Relaxed structures: ZnS/GaP on GaP(110)

Each layer is strained to the substrate's lattice, and an alloy is one quasirandom cell.

A superlattice of the two layers (Ga8P8S8Zn8), relaxed in r2SCAN:
32
Lattice="3.8431 0 0 0 5.435 0 0 0 30.4318" pbc="T T T"
Zn 0 5.42 0.897
S 1.922 4.031 0.951
S 0 1.286 2.844
Zn 1.922 2.619 2.829
S 1.922 4.004 4.704
Zn 0 5.342 4.718
S 0 1.287 6.596
Zn 1.922 2.625 6.585
S 1.922 4.005 8.463
Zn 0 5.343 8.474
Zn 1.922 2.625 10.34
S 0 1.288 10.355
S 1.922 4.004 12.214
Zn 0 5.337 12.23
S 0 1.314 14.108
Zn 1.922 2.704 14.162
P 1.922 4.119 16.004
Ga 0 0.011 16.077
P 0 1.446 17.936
Ga 1.922 2.807 17.944
Ga 0 0.081 19.859
P 1.922 4.157 19.87
P 0 1.441 21.781
Ga 1.922 2.8 21.79
Ga 0 0.082 23.702
P 1.922 4.158 23.711
P 0 1.44 25.622
Ga 1.922 2.8 25.633
Ga 0 0.09 27.548
P 1.922 4.164 27.556
Ga 1.922 2.729 29.414
P 0 1.402 29.488
